Relaxed structures from a DFT study of the reaction H2* → 2 H* on Ir(111) precovered with 23.3 B per nm²

They can include metastable forms and reference structures, such as a clean host or a free molecule. Learned potentials proposed many of the starting structures, and made any amorphous part.

A slab (B24Ir96), relaxed in rev-vdW-DF2 with the first 64 atoms held:
120
Lattice="10.9144 0 0 -5.4572 9.4522 0 0 0 30" pbc="T T F"
Ir 1.364 0.788 6
Ir 4.093 0.788 6
Ir 6.822 0.788 6
Ir 9.55 0.788 6
Ir 0 3.151 6
Ir 2.729 3.151 6
Ir 5.457 3.151 6
Ir 8.186 3.151 6
Ir -1.364 5.514 6
Ir 1.364 5.514 6
Ir 4.093 5.514 6
Ir 6.822 5.514 6
Ir -2.729 7.877 6
Ir 0 7.877 6
Ir 2.729 7.877 6
Ir 5.457 7.877 6
Ir 0 0 8.228
Ir 2.729 0 8.228
Ir 5.457 0 8.228
Ir 8.186 0 8.228
Ir -1.364 2.363 8.228
Ir 1.364 2.363 8.228
Ir 4.093 2.363 8.228
Ir 6.822 2.363 8.228
Ir -2.729 4.726 8.228
Ir 0 4.726 8.228
Ir 2.729 4.726 8.228
Ir 5.457 4.726 8.228
Ir -4.093 7.089 8.228
Ir -1.364 7.089 8.228
Ir 1.364 7.089 8.228
Ir 4.093 7.089 8.228
Ir 0 1.575 10.456
Ir 2.729 1.575 10.456
Ir 5.457 1.575 10.456
Ir 8.186 1.575 10.456
Ir -1.364 3.938 10.456
Ir 1.364 3.938 10.456
Ir 4.093 3.938 10.456
Ir 6.822 3.938 10.456
Ir -2.729 6.301 10.456
Ir 0 6.301 10.456
Ir 2.729 6.301 10.456
Ir 5.457 6.301 10.456
Ir -4.093 8.665 10.456
Ir -1.364 8.665 10.456
Ir 1.364 8.665 10.456
Ir 4.093 8.665 10.456
Ir 1.364 0.788 12.684
Ir 4.093 0.788 12.684
Ir 6.822 0.788 12.684
Ir 9.55 0.788 12.684
Ir 0 3.151 12.684
Ir 2.729 3.151 12.684
Ir 5.457 3.151 12.684
Ir 8.186 3.151 12.684
Ir -1.364 5.514 12.684
Ir 1.364 5.514 12.684
Ir 4.093 5.514 12.684
Ir 6.822 5.514 12.684
Ir -2.729 7.877 12.684
Ir 0 7.877 12.684
Ir 2.729 7.877 12.684
Ir 5.457 7.877 12.684
Ir 2.748 0.005 14.909
Ir 8.172 0.002 14.902
Ir 4.105 2.348 14.861
Ir 1.375 2.371 14.887
Ir 6.837 2.374 14.943
Ir 9.545 2.357 14.894
Ir 0.003 4.732 14.898
Ir 2.723 4.74 14.856
Ir 5.469 4.729 14.85
Ir 8.173 4.714 14.878
Ir -4.091 7.085 14.887
Ir -1.348 7.098 14.95
Ir 1.346 7.088 14.943
Ir 4.105 7.098 14.918
Ir -5.446 9.446 14.879
Ir 0.006 9.444 14.938
Ir 4.087 3.951 16.991
Ir 0.042 1.565 17.054
Ir 2.748 1.6 17.124
Ir -1.294 3.857 17.137
Ir -2.714 6.316 17.076
Ir -4.081 8.631 17.103
Ir 8.185 1.547 17.186
Ir 1.415 3.886 17.227
Ir 2.762 6.277 17.199
Ir 5.472 6.33 17.21
Ir 4.112 8.624 17.244
Ir 5.469 1.545 17.274
Ir 1.294 8.647 17.254
Ir 6.874 3.932 17.38
Ir -0.004 6.269 17.549
Ir -1.435 8.697 17.523
B -2.544 4.788 18.527
B 5.325 4.859 18.611
B 5.431 3.182 18.707
B 9.48 0.942 18.771
B 2.695 9.305 18.755
B 4.073 2.149 18.878
B 0.039 3.271 18.861
B 2.619 4.776 18.867
B 5.477 9.399 18.936
B -0.872 4.837 19.026
B -1.776 6.337 19.016
B 5.041 7.445 19.049
B 3.359 7.473 19.037
B -2.807 7.62 19.007
B 4.777 0.503 19.132
B 3.083 0.749 19.078
B 0.863 4.894 19.059
B 1.746 6.407 19.061
B 0.084 1.633 19.314
B 4.022 3.909 19.266
B 1.478 0.568 19.445
B -4.322 8.233 19.355
B 0.596 9.012 19.375
B 1.855 8.061 19.585
